Relaxed structures from a DFT study of the gas-phase ligand exchange Ta((CH3)3CN)(N(CH3)2)3 + Si2H6 → TaH((CH3)3CN)(N(CH3)2)2 + CH3N(CH3)SiH2SiH3

They can include metastable forms and fragments. Learned potentials proposed many of the starting structures.

The products' complex (10 C, 33 H, 4 N, 2 Si and 1 Ta atoms, singlet), relaxed in ωB97X-D3(BJ):
50
pbc="F F F"
Ta -0.349 -0.302 0.624
C 3.163 -0.768 -0.631
H 4.121 -0.768 -1.177
H 2.907 -1.805 -0.372
H 3.294 -0.207 0.308
C 2.047 -0.132 -1.477
C 1.852 -0.94 -2.769
H 1.047 -0.507 -3.382
H 1.579 -1.98 -2.532
H 2.775 -0.951 -3.371
C 2.434 1.317 -1.814
H 1.654 1.799 -2.422
H 2.56 1.901 -0.888
H 3.38 1.353 -2.378
N 0.824 -0.138 -0.708
C 0.982 1.876 2.452
H 0.698 2.948 2.429
H 1.379 1.664 3.464
H 1.798 1.726 1.731
N -0.131 1.014 2.128
C -1.246 1.133 3.04
H -2.045 0.412 2.778
H -0.952 0.913 4.085
H -1.703 2.144 3.031
C -1.165 2.659 -0.3
H -1.687 3.384 -0.952
H -1.246 2.998 0.742
H -0.103 2.627 -0.573
N -1.746 1.308 -0.429
C -3.145 1.308 0.036
H -3.581 0.31 -0.108
H -3.749 2.047 -0.52
H -3.189 1.559 1.105
C -0.011 -2.28 2.943
H -0.312 -1.374 3.488
H -0.799 -3.046 3.091
H 0.912 -2.662 3.422
N 0.212 -1.993 1.541
C 0.66 -3.169 0.818
H 0.804 -2.934 -0.246
H 1.619 -3.548 1.223
H -0.078 -3.991 0.883
Si -2.07 -1.477 -2.542
H -2.257 -1.579 -4.026
H -3.359 -1.879 -1.921
H -0.989 -2.412 -2.166
Si -1.677 0.772 -2.144
H -1.841 -1.166 0.021
H -0.456 1.315 -2.769
H -2.818 1.52 -2.771
